Relaxed structures from a DFT study of these cases:
- pinacolborane adsorbed on amorphous HfO2 with 6.7 OH per nm²
- the reaction O-H* + HBpin → O-B(pin)* + H2 (HBpin = pinacolborane) on amorphous HfO2 with 6.7 OH per nm²
- the reaction HBpin → B(pin)* + H* (HBpin = pinacolborane) on amorphous HfO2 with 6.7 OH per nm²

They can include metastable forms and reference structures, such as a clean host or a free molecule. Learned potentials proposed many of the starting structures, and made any amorphous part.

A slab (BC6H27Hf28O65), relaxed in r2SCAN+rVV10 with the first 49 atoms held:
127
Lattice="11.0452 0 0 -0.3012 10.8186 0 0 0 32.5" pbc="T T F"
H 3.936 6.808 6
O 4.146 7.474 6.655
H 0.503 1.544 7.021
H 2.618 3.776 7.006
O 1.034 0.885 7.479
O 1.971 3.436 7.627
H 6.892 8.544 7.691
O 1.544 9.102 7.87
O 9.528 8.735 8.066
Hf 3.057 7.979 8.209
H 4.377 10.627 8.22
O 2.018 6.307 8.3
O 4.565 9.685 8.312
O 6.901 8.256 8.61
Hf -0.088 9.996 8.558
O 10.165 4.413 8.75
Hf 2.333 1.742 8.914
O 4.261 1.958 8.916
Hf 1.026 4.792 8.981
H 6.879 6.044 8.958
O 9.872 0.572 9.287
O 6.962 5.309 9.578
O 7.57 2.533 9.751
Hf 8.725 8.243 9.782
O 1.72 0.124 9.932
Hf 5.617 9.168 10.042
O 1.548 3.061 10.13
Hf 8.717 4.309 10.109
O 3.958 7.954 10.117
Hf 5.618 2.347 10.356
O 9.403 6.454 10.39
O 10.53 9.066 10.431
O 5.564 0.263 10.567
Hf 8.797 1.012 10.78
O 7.66 9.826 10.836
O 0.983 5.385 10.872
O 5.046 4.194 10.951
O 6.887 7.56 10.973
O 9.74 2.813 11.216
Hf 6.206 5.764 11.69
O 1.466 8.172 11.661
Hf 0.732 10.249 11.7
Hf -0.152 6.857 11.828
Hf 0.517 3.438 11.92
O 7.726 4.499 11.956
O 4.279 2.08 12.061
O 6.846 1.814 12.203
Hf 3.387 7.977 12.179
O 5.192 9.052 12.168
O 9.971 0.163 12.241
O 0.992 1.473 12.323
O 4.174 6.112 12.321
O 2.805 10.18 12.538
Hf 5.19 0.314 12.617
O 10.309 5.046 12.598
Hf 4.02 4.011 12.746
Hf 7.388 8.686 12.748
O 9.395 8.09 12.812
O 2.095 3.847 13.164
O 6.723 6.878 13.468
O 6.705 10.457 13.481
Hf 7.476 3.126 13.622
O 5.754 4.226 13.613
O 0.442 9.879 13.738
Hf 10.793 1.065 13.966
O 0.397 6.888 13.977
O 8.857 1.732 14.216
O -0.059 3.14 14.219
O 2.995 8.096 14.231
O 4.437 0.247 14.485
Hf 10.238 5.144 14.58
Hf 2.306 10.134 14.684
O 8.287 4.663 14.796
Hf 10.088 8.608 14.815
H 5.79 4.82 14.928
O 7.929 8.759 14.857
O 1.594 1.217 15.046
O 3.212 5.157 15.009
Hf 7.907 0.15 15.133
O 6.586 1.862 15.146
Hf 1.885 3.308 15.175
O 9.61 10.565 15.346
O 3.916 2.84 15.405
Hf 1.987 6.721 15.417
Hf 7.404 6.651 15.373
O 9.42 6.786 15.557
O 0.765 5.006 15.816
O 5.899 5.248 15.854
O 1.113 8.736 15.87
Hf 4.942 1.271 16.138
O 3.181 10.581 16.654
O 6.221 10.639 16.681
Hf 4.241 4.595 16.844
H 6.12 9.703 16.938
O 6.655 7.591 16.979
O 3.248 6.494 17.085
B 0.696 8.385 17.226
O 2.355 3.604 17.276
H 0.922 7.13 17.302
O 10.312 8.657 17.271
H 0.357 0.469 17.364
H 2.672 10.26 17.418
H 6.074 7.082 17.564
O 5.073 2.718 17.677
H 1.676 4.164 17.669
H 3.284 6.915 17.949
H 8.874 10.793 17.916
O 1.313 9.1 18.315
H 7.924 9.334 18.282
C 0.603 0.466 18.428
H 1.599 0.896 18.547
H 5.497 2.721 18.535
O 4.953 5.375 18.568
C 10.017 9.099 18.61
C 8.767 9.949 18.598
H 10.943 1.111 18.957
H 8.977 7.279 19.006
C 0.285 9.865 18.988
H 5.587 4.978 19.166
H 10.682 7.228 19.489
C 9.787 7.852 19.46
H 8.558 10.339 19.597
H 9.504 8.11 20.481
C 0.589 9.879 20.474
H 1.508 10.439 20.653
H 0.725 8.87 20.859
H -0.216 10.365 21.029

A slab (BC6H27Hf28O65), relaxed in r2SCAN+rVV10 with the first 49 atoms held:
127
Lattice="11.0452 0 0 -0.3012 10.8186 0 0 0 32.5" pbc="T T F"
H 3.936 6.808 6
O 4.146 7.474 6.655
H 0.503 1.544 7.021
H 2.618 3.776 7.006
O 1.034 0.885 7.479
O 1.971 3.436 7.627
H 6.892 8.544 7.691
O 1.544 9.102 7.87
O 9.528 8.735 8.066
Hf 3.057 7.979 8.209
H 4.377 10.627 8.22
O 2.018 6.307 8.3
O 4.565 9.685 8.312
O 6.901 8.256 8.61
Hf -0.088 9.996 8.558
O 10.165 4.413 8.75
Hf 2.333 1.742 8.914
O 4.261 1.958 8.916
Hf 1.026 4.792 8.981
H 6.879 6.044 8.958
O 9.872 0.572 9.287
O 6.962 5.309 9.578
O 7.57 2.533 9.751
Hf 8.725 8.243 9.782
O 1.72 0.124 9.932
Hf 5.617 9.168 10.042
O 1.548 3.061 10.13
Hf 8.717 4.309 10.109
O 3.958 7.954 10.117
Hf 5.618 2.347 10.356
O 9.403 6.454 10.39
O 10.53 9.066 10.431
O 5.564 0.263 10.567
Hf 8.797 1.012 10.78
O 7.66 9.826 10.836
O 0.983 5.385 10.872
O 5.046 4.194 10.951
O 6.887 7.56 10.973
O 9.74 2.813 11.216
Hf 6.206 5.764 11.69
O 1.466 8.172 11.661
Hf 0.732 10.249 11.7
Hf -0.152 6.857 11.828
Hf 0.517 3.438 11.92
O 7.726 4.499 11.956
O 4.279 2.08 12.061
O 6.846 1.814 12.203
Hf 3.387 7.977 12.179
O 5.192 9.052 12.168
O 9.967 0.165 12.248
O 0.99 1.484 12.337
O 4.18 6.114 12.336
O 2.806 10.174 12.545
O 10.294 5.041 12.589
Hf 5.162 0.296 12.655
Hf 7.377 8.725 12.745
Hf 4.021 3.994 12.76
O 9.402 8.096 12.775
O 2.084 3.893 13.17
O 6.742 6.887 13.457
O 6.681 10.459 13.527
Hf 7.46 3.101 13.627
O 5.758 4.219 13.628
O 0.461 9.906 13.717
O 0.373 6.877 13.915
Hf 10.788 1.071 13.974
O -0.083 3.161 14.221
O 3.003 8.124 14.246
O 8.853 1.72 14.255
O 4.392 0.211 14.535
Hf 10.21 5.146 14.572
Hf 10.156 8.582 14.726
O 8.263 4.694 14.793
O 7.961 8.752 14.836
Hf 2.246 10.103 14.755
H 5.788 4.848 14.94
O 3.189 5.248 15.034
O 1.547 1.243 15.077
Hf 7.963 0.129 15.209
O 6.541 1.809 15.156
Hf 1.849 3.341 15.169
O 3.869 2.875 15.288
Hf 7.41 6.679 15.334
O 9.663 10.506 15.341
Hf 1.897 6.828 15.374
O 9.442 6.826 15.618
O 0.724 5.058 15.816
O 5.874 5.327 15.84
O 0.965 8.634 15.863
Hf 4.869 1.379 16.122
O 6.121 10.164 16.573
H 6.192 9.106 16.702
O 3.071 10.707 16.709
Hf 4.152 4.788 16.817
O 6.494 7.712 16.838
O 2.873 6.525 17.195
O 8.066 0.811 17.343
O 2.338 3.641 17.252
H 10.708 0.29 17.474
H 5.911 7.235 17.456
H 2.479 10.735 17.465
H 10.481 2.038 17.586
O 4.993 2.991 17.57
H 1.649 4.213 17.611
H 8.909 9.185 17.562
B 6.821 0.099 17.787
H 5.866 0.903 17.985
H 3.089 7.025 17.986
C 10.359 1.091 18.121
H 5.549 2.947 18.349
O 4.928 5.76 18.43
C 8.91 0.917 18.523
H 8.44 3.004 18.621
C 9.008 9.207 18.648
H 5.664 5.42 18.943
H 10.07 9.224 18.898
H 10.985 1.136 19.016
H 8.566 8.288 19.034
O 6.854 10.239 18.98
C 8.261 10.395 19.247
C 8.423 2.142 19.291
H 7.405 1.992 19.658
H 9.066 2.354 20.146
C 8.464 10.439 20.75
H 9.506 10.656 20.994
H 8.128 0.371 21.214
H 8.21 9.468 21.177

A slab (BC6H27Hf28O65), relaxed in r2SCAN+rVV10 with the first 49 atoms held:
127
Lattice="11.0452 0 0 -0.3012 10.8186 0 0 0 32.5" pbc="T T F"
H 3.936 6.808 6
O 4.146 7.474 6.655
H 0.503 1.544 7.021
H 2.618 3.776 7.006
O 1.034 0.885 7.479
O 1.971 3.436 7.627
H 6.892 8.544 7.691
O 1.544 9.102 7.87
O 9.528 8.735 8.066
Hf 3.057 7.979 8.209
H 4.377 10.627 8.22
O 2.018 6.307 8.3
O 4.565 9.685 8.312
O 6.901 8.256 8.61
Hf -0.088 9.996 8.558
O 10.165 4.413 8.75
Hf 2.333 1.742 8.914
O 4.261 1.958 8.916
Hf 1.026 4.792 8.981
H 6.879 6.044 8.958
O 9.872 0.572 9.287
O 6.962 5.309 9.578
O 7.57 2.533 9.751
Hf 8.725 8.243 9.782
O 1.72 0.124 9.932
Hf 5.617 9.168 10.042
O 1.548 3.061 10.13
Hf 8.717 4.309 10.109
O 3.958 7.954 10.117
Hf 5.618 2.347 10.356
O 9.403 6.454 10.39
O 10.53 9.066 10.431
O 5.564 0.263 10.567
Hf 8.797 1.012 10.78
O 7.66 9.826 10.836
O 0.983 5.385 10.872
O 5.046 4.194 10.951
O 6.887 7.56 10.973
O 9.74 2.813 11.216
Hf 6.206 5.764 11.69
O 1.466 8.172 11.661
Hf 0.732 10.249 11.7
Hf -0.152 6.857 11.828
Hf 0.517 3.438 11.92
O 7.726 4.499 11.956
O 4.279 2.08 12.061
O 6.846 1.814 12.203
Hf 3.387 7.977 12.179
O 5.192 9.052 12.168
O 9.961 0.163 12.249
O 0.982 1.478 12.339
O 4.175 6.116 12.332
O 2.802 10.169 12.541
O 10.295 5.039 12.587
Hf 5.165 0.302 12.654
Hf 4.019 3.999 12.759
O 9.401 8.096 12.801
Hf 7.376 8.715 12.757
O 2.085 3.867 13.17
O 6.762 6.871 13.456
O 6.691 10.455 13.526
Hf 7.457 3.103 13.623
O 5.761 4.258 13.609
O 0.457 9.899 13.721
O 0.398 6.859 13.909
Hf 10.771 1.064 13.975
O -0.079 3.158 14.221
O 3.016 8.124 14.249
O 8.853 1.736 14.267
O 4.359 0.262 14.512
Hf 10.245 5.136 14.569
Hf 10.165 8.582 14.742
Hf 2.247 10.108 14.747
O 8.274 4.728 14.786
H 5.759 4.942 14.856
O 7.92 8.702 14.896
O 3.203 5.217 15
O 1.531 1.23 15.084
O 6.539 1.888 15.11
Hf 7.913 0.153 15.223
Hf 1.867 3.311 15.173
O 3.883 2.87 15.342
Hf 7.467 6.647 15.323
O 9.629 10.491 15.33
Hf 1.925 6.816 15.368
O 9.485 6.812 15.624
O 0.754 5.049 15.82
O 5.85 5.404 15.78
O 0.968 8.61 15.865
Hf 4.936 1.293 16.158
O 5.979 10.416 16.423
O 3.042 10.698 16.703
Hf 4.183 4.7 16.755
O 2.966 6.479 17.164
O 2.351 3.637 17.266
O 6.776 7.32 17.258
O 8.064 0.712 17.429
H 9.285 9.062 17.397
H 2.418 10.751 17.431
H 10.698 0.246 17.483
O 5.071 2.92 17.572
H 1.674 4.231 17.612
H 6.09 6.749 17.738
H 6.837 8.214 17.699
B 6.485 10.761 17.714
H 10.426 1.928 17.947
H 3.195 6.979 17.95
H 5.929 0.675 18.285
C 10.328 0.891 18.277
H 5.679 2.872 18.311
O 5.066 5.667 18.386
C 9.249 8.951 18.481
C 8.876 0.608 18.614
O 6.954 9.667 18.563
H 8.925 7.935 18.708
H 10.261 9.084 18.867
H 5.605 5.18 19.013
H 8.429 2.64 19.105
C 8.275 9.951 19.087
H 10.951 0.766 19.166
C 8.368 1.665 19.594
H 7.333 1.482 19.885
H 8.979 1.695 20.496
C 8.247 9.785 20.598
H 8.054 8.739 20.841
H 9.208 10.064 21.037
H 7.463 10.389 21.052

A slab (BC6H27Hf28O65), relaxed in r2SCAN+rVV10 with the first 49 atoms held:
127
Lattice="11.0452 0 0 -0.3012 10.8186 0 0 0 32.5" pbc="T T F"
H 3.936 6.808 6
O 4.146 7.474 6.655
H 0.503 1.544 7.021
H 2.618 3.776 7.006
O 1.034 0.885 7.479
O 1.971 3.436 7.627
H 6.892 8.544 7.691
O 1.544 9.102 7.87
O 9.528 8.735 8.066
Hf 3.057 7.979 8.209
H 4.377 10.627 8.22
O 2.018 6.307 8.3
O 4.565 9.685 8.312
O 6.901 8.256 8.61
Hf -0.088 9.996 8.558
O 10.165 4.413 8.75
Hf 2.333 1.742 8.914
O 4.261 1.958 8.916
Hf 1.026 4.792 8.981
H 6.879 6.044 8.958
O 9.872 0.572 9.287
O 6.962 5.309 9.578
O 7.57 2.533 9.751
Hf 8.725 8.243 9.782
O 1.72 0.124 9.932
Hf 5.617 9.168 10.042
O 1.548 3.061 10.13
Hf 8.717 4.309 10.109
O 3.958 7.954 10.117
Hf 5.618 2.347 10.356
O 9.403 6.454 10.39
O 10.53 9.066 10.431
O 5.564 0.263 10.567
Hf 8.797 1.012 10.78
O 7.66 9.826 10.836
O 0.983 5.385 10.872
O 5.046 4.194 10.951
O 6.887 7.56 10.973
O 9.74 2.813 11.216
Hf 6.206 5.764 11.69
O 1.466 8.172 11.661
Hf 0.732 10.249 11.7
Hf -0.152 6.857 11.828
Hf 0.517 3.438 11.92
O 7.726 4.499 11.956
O 4.279 2.08 12.061
O 6.846 1.814 12.203
Hf 3.387 7.977 12.179
O 5.192 9.052 12.168
O 9.968 0.16 12.246
O 0.986 1.481 12.342
O 4.173 6.112 12.331
O 2.796 10.163 12.54
Hf 5.177 0.302 12.639
O 10.298 5.038 12.592
Hf 4.021 4.002 12.761
O 9.398 8.087 12.791
Hf 7.372 8.716 12.762
O 2.085 3.871 13.169
O 6.726 6.894 13.472
O 6.684 10.465 13.542
Hf 7.475 3.119 13.613
O 5.764 4.233 13.611
O 0.452 9.894 13.719
O 0.39 6.865 13.92
Hf 10.779 1.062 13.976
O 8.85 1.715 14.238
O -0.083 3.155 14.232
O 3.012 8.106 14.249
O 4.384 0.19 14.506
Hf 10.22 5.149 14.576
Hf 10.151 8.577 14.735
Hf 2.238 10.075 14.743
O 8.274 4.706 14.782
H 5.796 4.855 14.926
O 7.944 8.757 14.859
O 3.196 5.201 15.026
O 1.549 1.225 15.083
O 6.558 1.87 15.126
Hf 7.936 0.153 15.225
Hf 1.851 3.322 15.166
O 3.886 2.862 15.32
Hf 7.413 6.694 15.374
Hf 1.925 6.798 15.385
O 9.653 10.499 15.352
O 9.454 6.828 15.628
O 0.736 5.046 15.829
O 5.882 5.294 15.847
O 0.978 8.612 15.868
Hf 4.907 1.304 16.081
O 6.086 10.572 16.619
O 3.085 10.656 16.699
Hf 4.185 4.652 16.799
H 5.952 9.621 16.802
H 7.883 3.42 16.924
O 6.602 7.638 16.956
O 8.661 1.316 17.239
O 2.958 6.441 17.183
O 2.333 3.589 17.261
H 0.148 0.78 17.36
H 2.471 10.703 17.436
H 6.022 7.109 17.526
O 5.041 2.772 17.625
H 1.672 4.195 17.616
B 8.211 2.557 17.66
H 9.602 9.589 17.669
H 3.179 6.909 17.991
H 7.909 9.662 18.197
C 10.795 1.128 18.315
C 9.34 0.702 18.42
H 10.905 2.214 18.364
C 8.919 10.011 18.405
H 5.502 2.815 18.466
O 4.935 5.505 18.486
H 5.702 5.161 18.948
H 6.691 0.461 19.017
O 8.211 2.687 19.012
H 0.338 0.686 19.121
H 9.215 9.626 19.383
C 8.567 1.387 19.585
C 7.26 0.685 19.921
H 7.138 10.567 20.45
H 6.669 1.333 20.57
H 10.249 2.269 20.621
C 9.396 1.625 20.828
H 9.76 0.676 21.227
H 8.781 2.1 21.591

A slab (BC6H27Hf28O65), relaxed in r2SCAN+rVV10 with the first 49 atoms held:
127
Lattice="11.0452 0 0 -0.3012 10.8186 0 0 0 32.5" pbc="T T F"
H 3.936 6.808 6
O 4.146 7.474 6.655
H 0.503 1.544 7.021
H 2.618 3.776 7.006
O 1.034 0.885 7.479
O 1.971 3.436 7.627
H 6.892 8.544 7.691
O 1.544 9.102 7.87
O 9.528 8.735 8.066
Hf 3.057 7.979 8.209
H 4.377 10.627 8.22
O 2.018 6.307 8.3
O 4.565 9.685 8.312
O 6.901 8.256 8.61
Hf -0.088 9.996 8.558
O 10.165 4.413 8.75
Hf 2.333 1.742 8.914
O 4.261 1.958 8.916
Hf 1.026 4.792 8.981
H 6.879 6.044 8.958
O 9.872 0.572 9.287
O 6.962 5.309 9.578
O 7.57 2.533 9.751
Hf 8.725 8.243 9.782
O 1.72 0.124 9.932
Hf 5.617 9.168 10.042
O 1.548 3.061 10.13
Hf 8.717 4.309 10.109
O 3.958 7.954 10.117
Hf 5.618 2.347 10.356
O 9.403 6.454 10.39
O 10.53 9.066 10.431
O 5.564 0.263 10.567
Hf 8.797 1.012 10.78
O 7.66 9.826 10.836
O 0.983 5.385 10.872
O 5.046 4.194 10.951
O 6.887 7.56 10.973
O 9.74 2.813 11.216
Hf 6.206 5.764 11.69
O 1.466 8.172 11.661
Hf 0.732 10.249 11.7
Hf -0.152 6.857 11.828
Hf 0.517 3.438 11.92
O 7.726 4.499 11.956
O 4.279 2.08 12.061
O 6.846 1.814 12.203
Hf 3.387 7.977 12.179
O 5.192 9.052 12.168
O 9.969 0.162 12.242
O 0.993 1.473 12.323
O 4.176 6.112 12.325
O 2.804 10.178 12.537
Hf 5.189 0.313 12.619
O 10.308 5.047 12.598
Hf 7.392 8.692 12.742
Hf 4.026 4.006 12.754
O 9.398 8.09 12.807
O 2.097 3.861 13.162
O 6.729 6.879 13.466
O 6.708 10.459 13.475
Hf 7.469 3.128 13.626
O 5.754 4.241 13.633
O 0.442 9.876 13.737
Hf 10.789 1.063 13.964
O 0.394 6.888 13.98
O 8.857 1.738 14.217
O -0.059 3.14 14.209
O 2.992 8.091 14.23
O 4.438 0.236 14.486
Hf 10.232 5.143 14.58
Hf 2.308 10.131 14.685
O 8.279 4.668 14.796
Hf 10.089 8.61 14.81
O 7.939 8.764 14.844
O 1.587 1.21 15.046
H 5.782 4.843 14.971
O 3.217 5.158 15.031
Hf 7.907 0.153 15.129
O 6.582 1.861 15.135
Hf 1.88 3.297 15.165
O 9.612 10.566 15.347
O 3.906 2.825 15.38
Hf 1.986 6.714 15.413
Hf 7.398 6.662 15.361
O 9.412 6.79 15.557
O 0.764 5.001 15.808
O 5.889 5.277 15.895
O 1.116 8.732 15.875
Hf 4.948 1.268 16.143
O 3.18 10.577 16.652
O 6.221 10.625 16.662
Hf 4.221 4.566 16.857
O 6.599 7.692 16.907
H 6.134 9.676 16.89
O 3.256 6.508 17.11
B 0.696 8.371 17.225
O 2.335 3.576 17.264
H 0.912 7.11 17.285
O 10.317 8.653 17.278
H 0.414 0.456 17.394
H 5.963 7.206 17.442
H 2.677 10.26 17.42
O 5.081 2.7 17.649
H 1.653 4.121 17.669
H 8.914 10.809 17.929
H 3.081 6.94 17.95
O 1.325 9.057 18.327
H 7.937 9.368 18.287
C 0.648 0.438 18.46
H 5.437 2.899 18.519
H 1.648 0.855 18.595
C 10.026 9.092 18.619
C 8.791 9.965 18.607
O 4.88 5.03 18.696
H 10.991 1.087 18.99
H 8.957 7.282 19
C 0.306 9.832 19.006
H 4.762 5.813 19.231
H 10.657 7.206 19.494
C 9.772 7.844 19.46
H 8.586 10.355 19.607
H 9.485 8.101 20.482
C 0.607 9.827 20.493
H 1.535 10.371 20.68
H 0.722 8.812 20.87
H -0.192 10.322 21.05

A slab (BC6H25Hf28O65), relaxed in r2SCAN+rVV10 with the first 49 atoms held:
125
Lattice="11.0452 0 0 -0.3012 10.8186 0 0 0 32.5" pbc="T T F"
H 3.936 6.808 6
O 4.146 7.474 6.655
H 0.503 1.544 7.021
H 2.618 3.776 7.006
O 1.034 0.885 7.479
O 1.971 3.436 7.627
H 6.892 8.544 7.691
O 1.544 9.102 7.87
O 9.528 8.735 8.066
Hf 3.057 7.979 8.209
H 4.377 10.627 8.22
O 2.018 6.307 8.3
O 4.565 9.685 8.312
O 6.901 8.256 8.61
Hf -0.088 9.996 8.558
O 10.165 4.413 8.75
Hf 2.333 1.742 8.914
O 4.261 1.958 8.916
Hf 1.026 4.792 8.981
H 6.879 6.044 8.958
O 9.872 0.572 9.287
O 6.962 5.309 9.578
O 7.57 2.533 9.751
Hf 8.725 8.243 9.782
O 1.72 0.124 9.932
Hf 5.617 9.168 10.042
O 1.548 3.061 10.13
Hf 8.717 4.309 10.109
O 3.958 7.954 10.117
Hf 5.618 2.347 10.356
O 9.403 6.454 10.39
O 10.53 9.066 10.431
O 5.564 0.263 10.567
Hf 8.797 1.012 10.78
O 7.66 9.826 10.836
O 0.983 5.385 10.872
O 5.046 4.194 10.951
O 6.887 7.56 10.973
O 9.74 2.813 11.216
Hf 6.206 5.764 11.69
O 1.466 8.172 11.661
Hf 0.732 10.249 11.7
Hf -0.152 6.857 11.828
Hf 0.517 3.438 11.92
O 7.726 4.499 11.956
O 4.279 2.08 12.061
O 6.846 1.814 12.203
Hf 3.387 7.977 12.179
O 5.192 9.052 12.168
O 9.944 0.18 12.262
O 4.174 6.127 12.337
O 0.978 1.481 12.356
O 10.28 5.043 12.582
O 2.728 10.159 12.582
Hf 5.275 0.351 12.698
Hf 4.017 3.965 12.801
Hf 7.391 8.702 12.782
O 9.402 8.098 12.862
O 2.054 3.998 13.137
O 6.802 6.864 13.449
Hf 7.441 3.161 13.57
O 5.792 4.386 13.572
O 6.767 10.438 13.591
O 0.38 9.887 13.745
O 0.426 6.817 13.932
Hf 10.729 1.051 13.984
O -0.079 3.149 14.175
O 8.814 1.804 14.283
O 2.988 8.05 14.26
O 4.158 10.729 14.534
Hf 10.277 5.138 14.566
O 6.289 1.814 14.678
H 5.755 5.042 14.738
Hf 2.212 9.995 14.717
O 3.854 2.842 14.816
O 8.304 4.742 14.757
Hf 10.116 8.612 14.809
O 7.879 8.645 14.993
O 1.517 1.221 15.062
Hf 1.848 3.294 15.074
O 3.24 5.188 15.071
Hf 7.79 0.393 15.295
Hf 7.518 6.629 15.321
Hf 1.934 6.75 15.417
O 9.507 10.538 15.386
O 5.853 5.472 15.717
O 9.537 6.797 15.657
O 0.788 4.962 15.846
Hf 4.669 1.358 15.911
O 0.967 8.578 15.879
Hf 4.344 4.628 16.728
O 2.949 10.737 16.658
O 6.348 0.544 16.881
O 7.996 2.185 16.949
H 10.675 2.757 16.894
O 2.697 3.242 17.097
O 5.501 2.811 17.181
O 3.052 6.344 17.219
H 2.544 0.126 17.276
H 9.084 4.539 17.298
H 10.375 1.085 17.389
O 6.944 7.077 17.406
B 6.647 1.899 17.548
C 10.302 2.125 17.705
H 2.084 3.429 17.814
H 6.244 6.484 17.881
H 7.06 7.907 17.875
C 8.881 2.535 18.037
H 3.178 6.808 18.05
C 8.808 4.045 18.23
H 8.224 10.651 18.237
O 5.219 5.454 18.413
H 7.794 4.353 18.486
H 10.947 2.278 18.575
H 5.711 4.784 18.903
O 6.845 1.883 18.962
H 9.49 4.388 19.009
C 8.633 0.277 19.229
C 8.239 1.757 19.23
H 9.664 0.131 19.559
H 7.667 10.564 19.911
C 8.527 2.355 20.596
H 8.119 3.362 20.674
H 9.601 2.392 20.792
H 8.062 1.741 21.367

A slab (BC6H27Hf28O65), relaxed in r2SCAN+rVV10 with the first 49 atoms held:
127
Lattice="11.0452 0 0 -0.3012 10.8186 0 0 0 32.5" pbc="T T F"
H 3.936 6.808 6
O 4.146 7.474 6.655
H 0.503 1.544 7.021
H 2.618 3.776 7.005
O 1.034 0.885 7.479
O 1.971 3.436 7.627
H 6.892 8.544 7.691
O 1.544 9.102 7.87
O 9.528 8.735 8.066
Hf 3.057 7.979 8.209
H 4.377 10.627 8.22
O 2.018 6.307 8.3
O 4.565 9.685 8.312
O 6.901 8.256 8.61
Hf -0.088 9.996 8.558
O 10.165 4.413 8.75
Hf 2.333 1.742 8.914
O 4.261 1.958 8.916
Hf 1.026 4.792 8.981
H 6.879 6.044 8.958
O 9.872 0.572 9.287
O 6.962 5.309 9.578
O 7.57 2.533 9.751
Hf 8.725 8.243 9.782
O 1.72 0.124 9.932
Hf 5.617 9.168 10.042
O 1.548 3.061 10.13
Hf 8.717 4.309 10.109
O 3.958 7.954 10.117
Hf 5.618 2.347 10.356
O 9.403 6.454 10.39
O 10.53 9.066 10.431
O 5.564 0.263 10.567
Hf 8.797 1.012 10.78
O 7.66 9.826 10.836
O 0.983 5.385 10.872
O 5.046 4.194 10.951
O 6.887 7.56 10.973
O 9.74 2.813 11.216
Hf 6.206 5.764 11.69
O 1.466 8.172 11.661
Hf 0.732 10.249 11.7
Hf -0.152 6.857 11.828
Hf 0.517 3.438 11.92
O 7.726 4.499 11.956
O 4.279 2.08 12.061
O 6.846 1.814 12.203
Hf 3.387 7.977 12.179
O 5.192 9.052 12.168
O 9.966 0.18 12.252
O 0.999 1.49 12.345
O 4.177 6.123 12.344
Hf 5.165 0.3 12.64
O 10.283 5.044 12.587
O 2.79 10.189 12.554
Hf 4.034 3.97 12.806
O 9.406 8.106 12.808
Hf 7.381 8.691 12.753
O 2.07 3.983 13.153
O 6.762 6.877 13.46
O 6.709 10.461 13.504
Hf 7.474 3.135 13.592
O 5.798 4.302 13.602
O 0.447 9.908 13.725
O 0.397 6.866 13.913
Hf 10.775 1.072 13.979
O -0.072 3.16 14.194
O 8.846 1.738 14.307
O 3.001 8.122 14.251
O 4.466 0.066 14.54
Hf 10.244 5.149 14.57
O 8.287 4.716 14.818
Hf 10.146 8.614 14.76
Hf 2.245 10.088 14.755
O 3.86 2.826 14.948
H 5.708 5.002 14.891
O 7.901 8.735 14.872
O 6.519 1.884 15.012
O 1.535 1.237 15.086
Hf 1.866 3.333 15.118
O 3.217 5.266 15.085
Hf 7.896 0.132 15.178
O 9.612 10.528 15.339
Hf 7.475 6.644 15.366
Hf 1.906 6.811 15.371
O 9.505 6.833 15.612
O 0.749 5.026 15.82
O 5.816 5.451 15.807
O 0.976 8.645 15.865
Hf 4.855 1.432 15.978
O 3.073 10.796 16.703
O 6.5 0.107 16.757
Hf 4.183 4.854 16.891
O 2.45 3.554 17.191
O 2.817 6.515 17.251
O 7.129 7.322 17.26
H 6.113 10.132 17.295
H 2.719 0.172 17.38
H 8.025 3.916 17.422
O 5.048 2.943 17.457
H 1.728 4.053 17.595
O 8.548 9.225 17.697
H 0.051 9.938 17.761
H 10.464 0.605 17.952
H 2.961 7.052 18.032
H -0.201 7.635 18.025
B 8.006 7.979 18.028
H 5.748 3.066 18.104
H 8.065 4.22 18.102
H 5.792 6.237 18.397
O 5.056 5.613 18.473
C 10.471 10.504 18.453
C 9.253 9.709 18.878
H 8.233 0.572 18.98
C -0.198 7.705 19.114
O 8.468 7.524 19.245
H 0.013 10.778 19.334
H 0.694 8.256 19.42
H -0.143 6.697 19.525
C 9.577 8.373 19.629
C 8.274 10.592 19.64
H 7.403 10.022 19.97
H 9.044 0.226 20.515
C 9.608 8.488 21.139
H 8.649 8.818 21.534
H 10.381 9.192 21.455
H 9.838 7.514 21.572
